Relaxed structures: amorphous SiO2/HfO2 with an oxide layer of 50% Na and 50% W

Each slab has the added oxide between SiO2 below and HfO2 above. Learned potentials melted, quenched and relaxed it. DFT then relaxed only its middle, for up to 12 steps.

A slab (Hf24Na4O110Si24W4), relaxed in r2SCAN:
166
Lattice="10.5 0 0 0 10.5 0 0 0 30" pbc="T T F"
O 2.996 5.014 5.297
O 5.246 6.572 5.637
O 5.366 3.873 5.697
Si 4.455 5.193 6
O 7.318 8.254 6.232
O 0.257 4.085 6.261
O 7.016 1.911 6.436
Si 1.819 4.564 6.364
O 10.146 8.079 6.586
Si 5.887 7.631 6.722
O 3.101 0.407 6.818
O 2.465 3.141 6.885
Si 5.922 2.995 6.957
O 1.563 6.036 7.028
O 4.772 8.794 6.975
Si 8.675 8.676 7.07
O 8.685 10.321 7.118
O 2.119 8.527 7.404
Si 8.118 1.306 7.47
Si 0.922 7.451 7.467
Si 3.167 1.871 7.566
O 9.255 2.443 7.581
Si 3.418 9.474 7.551
O 4.739 2.2 7.714
Si 10.026 3.853 7.714
O 4.248 5.209 7.657
O 6.521 4.073 8.049
O 9.201 5.213 8.115
O 6.17 6.789 8.095
O 8.483 7.932 8.495
Si 5.619 5.339 8.568
O 7.323 1.287 8.885
O 0.644 3.569 8.868
O 2.486 1.594 9.021
Si 9.276 6.598 9.014
O 0.328 7.123 8.96
O 3.622 9.763 9.153
Si 1.283 2.332 9.796
O 0.247 1.085 10.095
O 5.385 5.244 10.111
O 5.879 10.041 10.118
Si 7.123 0.52 10.282
Si 4.39 9.62 10.54
O 9.002 6.587 10.627
O 8.505 10.249 10.584
Si 10.05 10.423 11.018
O 1.816 3.082 11.118
O 4.415 8.068 11.082
O 0.088 8.879 11.079
O 6.775 1.5 11.491
Si 5.422 4.969 11.695
Si 9.855 7.514 11.761
O 3.681 10.342 11.819
O 6.642 3.982 12.037
Na 10.487 4.416 12.038
O 3.922 4.568 12.099
O 5.918 6.336 12.388
O 0.422 6.583 12.437
Si 5.329 7.815 12.403
O 6.479 8.959 12.415
O 10.187 0.483 12.512
Si 2.743 3.469 12.48
Si 7.01 2.562 12.678
Na 2.069 8.204 12.682
O 3.68 2.182 12.808
O 8.847 8.136 12.915
O 8.614 2.497 13.084
Si 3.615 0.642 13.275
O 1.699 3.993 13.527
Si 7.657 9.006 13.535
Si 9.339 1.151 13.699
O 4.432 7.921 13.755
O 8.115 0.031 14.013
O 2.172 0.426 13.991
O 6.15 2.259 13.969
O 4.743 0.103 14.333
Na 0.508 5.596 14.679
O 0.788 8.251 14.706
O 10.408 1.471 14.842
O 6.864 8.454 14.838
Hf 6.165 1.08 15.537
O 6.698 4.582 15.501
O 3.003 2.459 15.601
W 5.05 8.326 15.551
W 1.647 1.403 15.67
O 8.014 1.984 15.898
O 3.224 8.339 15.939
O 9.385 4.532 16.077
Na 4.466 4.316 16.222
O 5.327 6.854 16.341
W 1.364 8.533 16.294
W 7.878 3.736 16.432
O 2.148 10.421 16.581
O 5.561 9.745 16.746
O 5.584 2.32 16.868
O 10.46 9.418 17.065
O 0.875 2.26 17.154
O 1.043 6.947 17.15
O 7.435 3.832 18.25
O 4.356 4.194 18.648
O 3.873 8.241 18.616
O 9.29 1.029 18.79
O 4.07 1.069 18.791
O 9.194 7.852 18.825
Hf 5.576 2.624 18.906
O 9.988 4.472 18.925
Hf 5.123 9.771 18.853
Hf 0.248 2.511 19.017
Hf 0.189 6.413 19.046
O 6.59 0.784 19.076
Hf 10.287 9.694 19.068
O 1.181 0.588 19.604
O 1.983 5.929 19.741
O 1.117 8.299 19.731
O 1.895 2.998 20.044
O 6.475 8.873 19.956
Hf 8.261 4.439 20.24
O 7.077 5.976 20.171
Hf 3.326 4.509 20.267
Hf 3.02 7.78 20.276
Hf 8.054 1.107 20.38
Hf 2.919 1.156 20.386
Hf 7.932 7.709 20.405
O 6.963 2.869 20.491
O 9.507 2.638 20.805
O 4.318 2.68 20.843
O 9.593 6.189 20.837
O 9.147 9.744 20.788
O 3.907 9.761 20.751
O 4.222 6.238 20.896
O 3.012 0.966 22.488
O 8.264 0.966 22.477
O 3.014 4.444 22.486
O 8.264 4.443 22.478
O 3.026 7.954 22.483
O 8.277 7.954 22.473
O 0.294 0.956 22.683
O 5.542 0.956 22.683
O 0.294 4.45 22.684
O 5.543 4.45 22.682
O 0.304 7.953 22.674
O 5.553 7.954 22.671
Hf 4.425 2.704 22.974
Hf 9.677 2.702 22.967
Hf 4.438 6.202 22.965
Hf 9.69 6.201 22.96
Hf 4.437 9.704 22.966
Hf 9.69 9.703 22.959
Hf 1.767 0.954 24.074
Hf 7.02 0.955 24.066
Hf 1.769 4.449 24.073
Hf 7.02 4.449 24.066
Hf 1.775 7.952 24.067
Hf 7.027 7.952 24.058
O 8.314 2.704 24.446
O 3.071 6.202 24.437
O 8.322 6.201 24.429
O 3.071 9.705 24.439
O 8.322 9.706 24.427
O 0.62 2.702 24.497
O 3.063 2.705 24.455
O 5.872 2.704 24.495
O 0.63 6.206 24.491
O 5.882 6.207 24.487
O 0.63 9.7 24.49
O 5.883 9.701 24.488

A slab (Hf24Na4O110Si24W4), relaxed in r2SCAN:
166
Lattice="10.5 0 0 0 10.5 0 0 0 30" pbc="T T F"
O 10.183 8.895 5.432
O 0.717 1.18 5.655
O 9.416 6.224 5.703
O 10.373 3.712 5.781
O 4.187 0.811 6.15
O 7.665 4.291 6.053
Si 0.645 10.102 6.127
O 5.076 3.48 6.195
Si 9.2 7.764 6.198
O 2.51 2.918 6.332
O 7.568 8.087 6.252
O 2.205 9.547 6.283
Si 9.216 4.729 6.357
Si 0.905 2.618 6.458
O 4.89 8.663 6.605
Si 3.995 2.358 6.724
Si 6.223 4.49 6.8
O 5.842 6.102 6.762
Si 3.746 9.859 6.823
Si 6.169 7.696 7.061
O 10.27 10.38 7.46
O 9.73 7.758 7.733
O 9.373 4.705 7.987
O 0.59 2.769 8.078
O 4.166 2.169 8.344
O 6.368 3.982 8.328
O 3.679 10.112 8.443
Si 9.988 9.17 8.474
O 6.127 0.39 8.625
O 6.428 7.874 8.684
Si 10.389 3.931 8.999
Si 4.596 0.791 9.106
O 0.977 9.071 9.094
O 8.571 9.499 9.151
Si 7.253 10.29 9.642
Si 6.358 4.524 9.854
O 0.79 4.966 9.851
O 7.097 5.925 9.975
O 7.928 1.127 10.213
O 9.619 3.178 10.25
Si 6.682 7.593 10.293
O 2.164 7.041 10.38
O 4.864 4.474 10.488
Si 1.558 8.544 10.464
O 4.458 1.028 10.699
O 6.507 9.304 10.653
O 7.185 3.56 10.893
Si 8.35 2.444 10.951
Si 1.557 5.716 11.063
O 5.328 7.216 11.166
O 2.679 9.39 11.238
O 8.072 7.598 11.329
O 0.208 8.576 11.382
O 2.628 4.751 11.745
Na 8.728 5.438 11.655
Si 4.19 4.395 11.95
Si 4.562 1.303 12.3
O 0.601 6.238 12.321
O 8.538 2.013 12.51
O 4.23 2.888 12.564
O 6.061 1.07 12.832
Si 5.229 7.129 12.759
Si 0.328 7.817 12.799
Si 7.988 8.283 12.798
Si 2.982 9.26 12.834
O 8.072 9.884 12.889
O 4.834 5.513 13.012
O 3.554 0.275 13.129
O 4.045 8.122 13.239
Si 7.606 0.883 13.283
O 6.643 7.605 13.446
O 1.567 8.646 13.532
O 9.399 7.798 13.554
O 7.791 1.053 14.855
O 7.548 4.929 15.08
Na 5.102 4.891 15.273
O 4.241 2.837 15.788
O 5.097 7.081 15.817
O 9.082 3.081 16.625
O 3.149 8.781 16.608
W 7.868 4.523 16.722
Hf 8.022 1.366 16.768
Na 0.874 9.174 16.77
O 6.586 2.963 16.915
Na 0.798 2.772 17.146
W 4.772 1.933 17.172
W 4.101 7.438 17.203
O 9.64 0.359 17.29
O 6.035 0.535 17.27
O 9.152 5.671 17.282
O 3.092 5.892 17.28
O 3.192 1.101 17.515
O 6.311 5.415 17.544
O 5.449 7.479 18.689
O 4.805 2.541 18.921
O 0.864 4.389 18.932
O 7.967 1.653 19.022
O 3.093 7.743 19.036
O 0.99 9.661 19.028
O 7.838 4.369 19.068
O 0.699 6.912 19.081
O 7.945 9.645 19.132
O 0.91 1.675 19.158
Hf 9.741 0.297 19.342
Hf 2.445 5.765 19.28
O 7.895 6.813 19.294
O 4.462 10.071 19.326
Hf 9.678 5.614 19.369
W 6.335 5.675 19.409
Hf 2.584 0.344 19.462
Hf 6.315 0.28 19.547
O 4.505 5.166 19.516
Hf 7.97 2.951 20.623
Hf 0.912 3.053 20.601
Hf 1.016 8.248 20.606
Hf 4.382 8.307 20.55
Hf 4.422 3.359 20.747
Hf 7.995 8.292 20.679
O 9.663 4.133 20.812
O 2.602 4.21 20.754
O 9.757 9.36 20.843
O 6.306 4.288 20.861
O 2.82 1.719 20.971
O 6.086 6.837 21.027
O 6.23 9.367 20.97
O 2.65 9.468 21
O 9.632 1.604 21.054
O 6.203 1.684 21.052
O 2.615 6.816 21.139
O 9.667 6.838 21.095
O 0.927 2.764 22.741
O 4.427 2.761 22.742
O 7.933 2.766 22.743
O 0.926 8.013 22.74
O 4.43 8.01 22.738
O 7.938 8.015 22.741
O 0.928 0.236 22.941
O 4.427 0.233 22.935
O 7.929 0.236 22.94
O 0.924 5.486 22.938
O 4.426 5.483 22.935
O 7.927 5.486 22.935
Hf 2.677 1.349 23.227
Hf 6.177 1.348 23.227
Hf 9.678 1.351 23.228
Hf 2.675 6.598 23.22
Hf 6.176 6.598 23.222
Hf 9.676 6.603 23.224
Hf 0.923 4.013 24.327
Hf 4.424 4.012 24.326
Hf 7.927 4.015 24.327
Hf 0.928 9.262 24.327
Hf 4.427 9.259 24.325
Hf 7.93 9.264 24.329
O 2.675 2.716 24.7
O 6.173 2.717 24.698
O 9.677 2.721 24.7
O 2.675 5.158 24.748
O 6.175 5.159 24.749
O 2.678 7.964 24.693
O 6.178 7.966 24.694
O 9.677 7.969 24.701
O 9.673 5.163 24.753
O 2.679 10.406 24.752
O 6.176 10.408 24.753
O 9.679 10.412 24.757

A slab (Hf24Na4O110Si24W4), relaxed in r2SCAN:
166
Lattice="10.5 0 0 0 10.5 0 0 0 30" pbc="T T F"
O 1.71 0.561 5.45
O 2.025 3.406 5.578
O 2.77 6.049 5.84
O 9.518 6.581 5.83
O 8.828 3.955 5.889
O 10.242 9.147 5.924
O 4.935 7.755 5.953
O 2.35 8.626 5.958
Si 1.447 2 6.171
O 10.325 1.927 6.294
Si 1.227 9.735 6.294
O 7.623 1.511 6.399
Si 3.375 7.465 6.409
O 7.717 8.217 6.505
Si 2.111 4.739 6.554
Si 9.323 7.994 6.612
Si 8.882 2.516 6.666
Si 9.522 5.212 6.673
Si 6.15 8.318 6.925
O 5.924 9.937 7.017
O 0.576 4.932 7.053
Si 6.875 0.625 7.565
O 2.175 1.933 7.629
O 3.033 4.495 7.85
O 1.116 10.161 7.883
O 8.635 5.38 8.04
O 3.365 7.484 8.034
O 9.944 7.774 8.119
O 8.842 2.826 8.264
O 5.944 7.46 8.305
O 8.086 10.448 8.41
O 5.98 1.523 8.557
Si 1.67 0.915 8.781
Si 8.258 4.146 9.016
Si 4.543 7.228 9.123
O 6.67 3.954 9.239
Si 3.381 4.433 9.413
Si 5.791 2.665 9.677
O 4.259 3.119 9.709
Si 10.293 8.058 9.662
O 2.812 0.333 9.76
O 0.775 1.868 9.784
O 4.233 5.772 9.787
O 9.858 9.568 10.047
Si 8.409 10.275 10.014
O 1.336 7.937 10.22
O 2.055 4.187 10.335
O 4.601 8.349 10.256
O 8.957 4.297 10.435
O 9.45 7.024 10.588
O 8.558 1.242 10.711
O 7.357 9.445 10.925
Si 1.343 2.864 10.961
O 6.17 2.163 11.167
Si 2.738 0.409 11.382
O 2.357 1.917 11.85
Si 1.629 8.285 11.806
Si 4.45 8.745 11.797
Si 7.54 1.688 11.903
O 4.146 10.341 11.916
O 0.231 3.344 12.035
Si 9.264 4.054 11.987
O 1.564 9.923 11.964
Si 9.503 7.038 12.216
O 3.136 7.897 12.3
O 8.208 2.996 12.638
O 9.231 5.503 12.727
O 0.506 7.513 12.671
O 5.768 8.465 12.674
Si 7.256 9.266 12.662
O 8.47 8.127 12.78
O 7.316 0.442 12.902
Na 1.078 1.21 14.024
O 7.186 9.173 14.517
O 2.839 10.434 14.801
Na 5.523 7.582 14.891
O 9.873 10.355 14.9
O 2.453 3.048 15.025
W 8.711 9.227 15.548
O 9.395 7.618 15.63
O 3.558 8.148 16.034
O 2.132 5.903 16.273
W 2.917 9.894 16.445
W 2.586 2.979 16.75
O 4.968 6.039 16.659
Na 10.405 6.068 16.854
O 2.289 1.231 17.005
Na 6.135 1.342 17.169
O 4.317 3.399 17.197
W 3.412 6.633 17.197
O 1.361 9.302 17.207
O 8.142 9.705 17.197
O 4.514 10.22 17.28
O 1.124 3.867 17.37
O 3.274 7.934 18.661
O 3.142 5.478 18.829
O 6.512 2.828 18.976
O 6.378 8.138 19.028
O 9.847 8.099 18.975
O 6.42 0.15 19.123
O 9.873 0.113 19.124
O 9.761 2.858 19.142
O 9.811 5.358 19.083
O 2.785 2.926 19.159
O 6.418 5.309 19.17
Hf 4.745 3.974 19.272
Hf 8.129 9.306 19.31
Hf 0.99 9.393 19.285
O 2.842 10.44 19.309
Hf 4.742 9.413 19.352
Hf 0.967 3.946 19.453
Hf 8.112 4.051 19.568
Hf 9.905 6.755 20.545
Hf 2.844 1.449 20.638
Hf 6.404 1.466 20.641
Hf 2.997 6.697 20.576
Hf 6.384 6.756 20.581
O 1.271 7.83 20.581
Hf 9.832 1.429 20.651
O 4.66 2.576 20.736
O 8.152 7.837 20.797
O 4.614 7.884 20.834
O 1.067 2.553 20.91
O 8.127 0.054 21.039
O 8.089 2.631 21.003
O 1.219 5.328 20.971
O 4.58 5.286 21.008
O 1.054 0.059 21.073
O 4.693 0.085 21.069
O 8.163 5.345 21.099
O 2.884 1.213 22.731
O 6.384 1.22 22.737
O 9.878 1.217 22.725
O 2.893 6.462 22.727
O 6.399 6.468 22.731
O 9.883 6.463 22.722
O 2.889 3.934 22.927
O 6.388 3.941 22.934
O 9.888 3.935 22.923
O 2.891 9.186 22.919
O 6.389 9.19 22.926
O 9.886 9.189 22.916
Hf 1.138 5.048 23.209
Hf 4.639 5.053 23.216
Hf 8.141 5.056 23.213
Hf 1.137 10.302 23.204
Hf 4.639 10.305 23.217
Hf 8.137 10.309 23.211
Hf 2.885 2.463 24.319
Hf 6.386 2.47 24.323
Hf 9.885 2.464 24.315
Hf 2.891 7.715 24.309
Hf 6.394 7.718 24.315
Hf 9.889 7.717 24.305
O 1.13 1.167 24.68
O 4.632 1.171 24.693
O 8.137 1.175 24.689
O 1.136 3.611 24.743
O 4.633 3.614 24.747
O 8.138 3.618 24.744
O 1.139 6.42 24.675
O 4.644 6.421 24.686
O 8.149 6.424 24.688
O 1.14 8.862 24.73
O 4.639 8.862 24.739
O 8.142 8.868 24.737

A slab (Hf24Na4O110Si24W4), relaxed in r2SCAN:
166
Lattice="10.5 0 0 0 10.5 0 0 0 30" pbc="T T F"
O 8.546 9.016 5.463
O 9.991 1.163 5.66
O 8.214 6.169 5.693
O 1.482 3.083 6.088
O 9.409 3.753 6.106
Si 7.879 7.685 6.226
Si 9.007 10.452 6.215
O 6.736 4.058 6.289
O 7.59 0.715 6.431
Si 10.462 2.546 6.449
O 2.165 5.665 6.372
O 6.249 7.796 6.382
Si 8.198 4.75 6.535
O 4.088 3.887 6.709
O 3.49 7.952 6.675
Si 2.477 4.132 6.856
O 5.176 10.099 6.898
Si 4.969 8.501 7.12
Si 5.566 3.624 7.337
Si 2.273 7.023 7.27
O 0.841 7.789 7.319
Si 6.334 0.602 7.45
O 9.816 9.944 7.54
O 5.664 2.043 7.65
O 8.616 7.689 7.664
O 10.492 2.224 8.032
Si 10.016 8.405 8.04
O 8.33 4.993 8.152
O 2.137 4.033 8.441
O 5.89 4.426 8.736
O 4.992 8.235 8.709
O 6.987 0.029 8.815
O 2.608 6.528 8.795
Si 7.31 4.896 9.416
Si 10.323 1.661 9.489
Si 2.578 5.145 9.609
O 10.077 8.035 9.6
O 0.515 0.229 9.689
O 8.763 1.615 9.804
O 2.607 9.313 9.755
Si 4.114 8.735 10.059
Si 7.679 0.511 10.187
O 7.236 6.319 10.165
O 0.557 2.672 10.45
O 3.954 5.096 10.535
O 7.902 3.911 10.595
O 1.384 5.139 10.695
Si 1.471 9.972 10.727
O 8.456 9.768 10.826
O 4.909 9.847 10.92
Si 9.497 8.575 10.999
O 3.714 7.574 11.112
O 6.666 1.13 11.253
Si 0.896 3.818 11.485
O 2.177 0.483 11.728
Si 4.289 6.206 11.717
O 0.436 9.045 11.662
Si 7.358 6.526 11.781
O 8.627 7.565 11.942
Si 5.388 0.483 12.013
O 4.333 1.732 12.149
Si 8.471 3.962 12.144
O 5.791 6.678 12.185
O 2.122 3.203 12.338
O 10.071 4.219 12.28
Si 2.776 1.738 12.544
O 7.782 5.293 12.729
O 8.148 2.695 13.076
O 3.52 5.711 13.065
O 10.398 1.183 13.331
O 5.653 10.397 13.472
Na 10.297 8.924 13.923
Si 8.955 1.602 13.981
O 2.484 1.389 14.094
O 8.026 0.366 14.365
O 1.591 7.574 14.359
W 2.939 6.518 14.686
Na 3.048 9.596 14.79
O 4.22 7.644 15.052
W 0.91 1.398 15.15
W 6.194 0.324 15.403
O 9.667 2.138 15.399
O 9.019 7.91 15.362
O 0.832 10.221 15.632
O 4.499 0.364 15.735
Na 6.196 7.279 15.884
O 2.671 5.511 16.099
O 6.706 1.759 16.307
O 6.732 9.417 16.397
O 1.589 2.253 16.506
Na 9.151 10.202 16.634
O 0.119 5.838 16.655
O 7.736 5.837 16.675
W 9.22 6.923 16.791
O 10.279 8.143 17.876
O 5.511 7.361 18.224
O 0.204 0.437 18.324
O 2.808 3.824 18.342
O 5.557 3.922 18.279
Hf 1.58 5.437 18.291
O 2.468 7.443 18.323
O 2.704 0.331 18.393
O 5.498 0.386 18.392
O 7.984 0.371 18.401
O 0.321 3.796 18.363
O 8.043 7.488 18.36
O 8.027 3.837 18.45
Hf 6.693 2.149 18.615
Hf 1.448 2.122 18.703
Hf 6.726 5.562 18.654
Hf 1.423 9.243 18.726
Hf 6.595 9.191 18.683
O 10.478 5.886 19.607
Hf 4.139 3.909 19.845
Hf 9.411 3.94 19.838
Hf 4.021 7.352 19.779
Hf 4.097 0.401 19.868
Hf 9.331 0.462 19.895
Hf 9.362 7.532 19.945
O 5.244 2.168 20.079
O 5.225 5.67 20.089
O 5.17 9.083 20.098
O 10.487 2.155 20.174
O 2.678 5.623 20.196
O 0.035 9.173 20.22
O 2.721 2.13 20.319
O 7.947 2.115 20.313
O 7.989 5.696 20.3
O 2.691 9.123 20.326
O 7.916 9.144 20.32
O 3.844 0.394 21.979
O 9.097 0.396 21.988
O 3.843 3.898 21.981
O 9.093 3.899 21.988
O 3.845 7.397 21.979
O 9.096 7.396 21.986
O 1.317 0.401 22.179
O 6.569 0.404 22.178
O 1.315 3.901 22.176
O 6.568 3.903 22.179
O 1.318 7.4 22.178
O 6.569 7.403 22.18
Hf 2.431 2.152 22.463
Hf 7.683 2.152 22.471
Hf 2.432 5.651 22.464
Hf 7.683 5.652 22.473
Hf 2.433 9.151 22.464
Hf 7.684 9.152 22.471
Hf 5.096 0.4 23.564
Hf 10.348 0.401 23.571
Hf 5.096 3.901 23.565
Hf 10.348 3.9 23.57
Hf 5.096 7.401 23.566
Hf 10.348 7.4 23.57
O 3.801 2.149 23.934
O 9.053 2.152 23.944
O 3.803 5.652 23.936
O 9.054 5.653 23.946
O 3.803 9.149 23.937
O 9.055 9.148 23.945
O 0.994 2.152 23.992
O 6.242 2.151 23.992
O 0.996 5.65 23.99
O 6.243 5.651 23.993
O 0.995 9.152 23.991
O 6.243 9.153 23.992

A slab (Hf24Na4O110Si24W4), relaxed in r2SCAN:
166
Lattice="10.5 0 0 0 10.5 0 0 0 30" pbc="T T F"
O 1.194 2.421 5.465
O 9.444 0.815 5.824
O 1.853 4.984 5.847
O 3.773 2.955 5.89
O 1.628 7.661 5.942
O 5.391 8.342 6.098
O 7.312 9.922 6.123
O 5.031 0.62 6.239
Si 2.246 3.444 6.182
O 3.962 6.274 6.169
O 1.341 10.381 6.243
Si 0.433 1.247 6.286
O 9.752 8.802 6.413
Si 2.404 6.354 6.537
O 6.418 5.698 6.67
Si 0.856 8.887 6.681
Si 5.823 9.786 6.712
Si 8.786 10.09 6.676
Si 4.861 2.137 6.797
O 6.269 3.005 6.809
Si 5.295 6.881 6.812
Si 6.443 4.4 7.662
O 0.125 1.775 7.79
O 2.088 3.343 7.781
O 2.34 6.485 8.166
O 4.353 1.982 8.348
O 1.108 8.76 8.278
O 5.719 9.681 8.341
O 8.699 10.322 8.291
O 5.27 7.155 8.414
O 5.158 4.375 8.657
O 7.704 4.504 8.693
Si 0.986 2.712 8.77
Si 1.553 7.498 9.18
Si 5.941 8.342 9.27
O 0.121 3.906 9.417
Si 4.541 3.151 9.494
O 7.532 8.313 9.535
O 0.323 6.607 9.717
Si 8.293 9.76 9.735
Na 4.08 0.156 9.8
O 1.51 1.698 9.922
O 3.205 3.7 10.15
O 7.211 0.327 10.307
Si 7.812 4.433 10.346
O 2.326 8.143 10.442
Si 0.142 5.172 10.45
O 5.416 2.285 10.57
O 7.974 2.845 10.667
O 5.136 8.529 10.65
O 9.541 9.565 10.709
Si 6.889 1.731 11.042
O 6.449 5.005 11.002
O 9.103 5.19 10.955
O 2.576 0.057 11.53
Si 1.598 1.382 11.526
O 1.389 4.991 11.484
Si 2.733 4.081 11.689
Si 2.258 8.969 11.865
O 0.17 0.953 12.133
Si 9.997 9.964 12.234
O 2.279 2.632 12.276
O 4.06 4.765 12.257
Si 5.121 8.245 12.301
Si 5.639 5.157 12.445
O 0.772 8.951 12.528
O 6.875 1.384 12.599
O 5.614 6.773 12.683
O 3.546 8.459 12.698
O 6.128 9.326 12.906
O 8.677 10.012 13.148
O 6.364 4.272 13.536
Si 7.12 10.476 13.498
O 10.251 5.581 14.322
O 2.519 4.907 14.614
O 4.53 2.19 14.675
Hf 6.731 2.648 14.805
O 6.678 0.538 14.892
O 8.734 2.528 14.894
O 1.483 1.863 14.998
O 9.422 8.154 15.251
W 1.026 5.296 15.466
Na 8.224 5.582 15.616
W 3.105 1.885 15.738
O 8.635 0.155 16.348
Hf 9.983 1.863 16.275
Na 4.521 5.087 16.339
O 6.618 3.723 16.362
O 0.479 3.836 16.464
O 1.3 6.763 16.468
O 0.549 10.369 16.466
O 6.7 6.883 16.648
W 9.571 9.157 16.638
O 3.188 0.415 16.71
O 3.097 3.15 16.977
O 8.789 2.376 17.827
O 8.381 8.45 17.889
Na 6.891 10.499 17.942
O 0.788 1.801 18.202
O 2.92 5.388 18.24
O 8.154 5.385 18.208
O 0.288 8.69 18.221
O 5.835 1.932 18.262
O 2.869 8.657 18.297
Hf 1.712 10.335 18.326
Hf 7.022 3.541 18.428
O 5.668 5.346 18.359
W 6.82 6.939 18.394
O 5.779 8.518 18.366
Hf 1.659 3.708 18.542
O 0.405 5.329 18.543
Hf 1.719 6.998 18.679
O 3.269 0.307 19.501
O 8.575 0.118 19.633
Hf 9.661 1.818 19.717
O 3.245 3.358 19.75
Hf 4.647 1.75 19.824
Hf 4.28 5.263 19.848
Hf 9.425 5.331 19.846
Hf 4.372 8.824 19.78
O 8.247 7.128 19.91
Hf 9.457 8.848 19.859
O 8.433 3.498 20.01
O 3.163 7.017 20.144
O 5.684 6.952 20.222
O 0.566 10.448 20.151
O 0.499 3.47 20.251
O 5.756 3.603 20.259
O 0.37 7.128 20.284
O 5.628 10.467 20.322
O 4.551 1.779 21.918
O 9.801 1.78 21.916
O 4.55 5.282 21.917
O 9.8 5.282 21.915
O 4.55 8.779 21.915
O 9.8 8.782 21.915
O 1.829 1.773 22.112
O 7.079 1.774 22.113
O 1.828 5.271 22.112
O 7.079 5.272 22.114
O 1.828 8.773 22.112
O 7.078 8.773 22.111
Hf 0.715 0.023 22.401
Hf 5.965 0.022 22.4
Hf 0.716 3.523 22.4
Hf 5.966 3.524 22.401
Hf 0.716 7.023 22.398
Hf 5.966 7.023 22.4
Hf 3.301 1.772 23.502
Hf 8.552 1.773 23.502
Hf 3.301 5.272 23.501
Hf 8.552 5.273 23.5
Hf 3.302 8.771 23.5
Hf 8.552 8.773 23.501
O 2.156 0.022 23.926
O 4.597 0.024 23.872
O 7.406 0.023 23.925
O 9.847 0.028 23.874
O 2.155 3.522 23.927
O 4.596 3.527 23.873
O 7.406 3.523 23.929
O 9.847 3.528 23.87
O 2.156 7.021 23.924
O 4.597 7.027 23.873
O 7.407 7.023 23.926
O 9.847 7.028 23.871
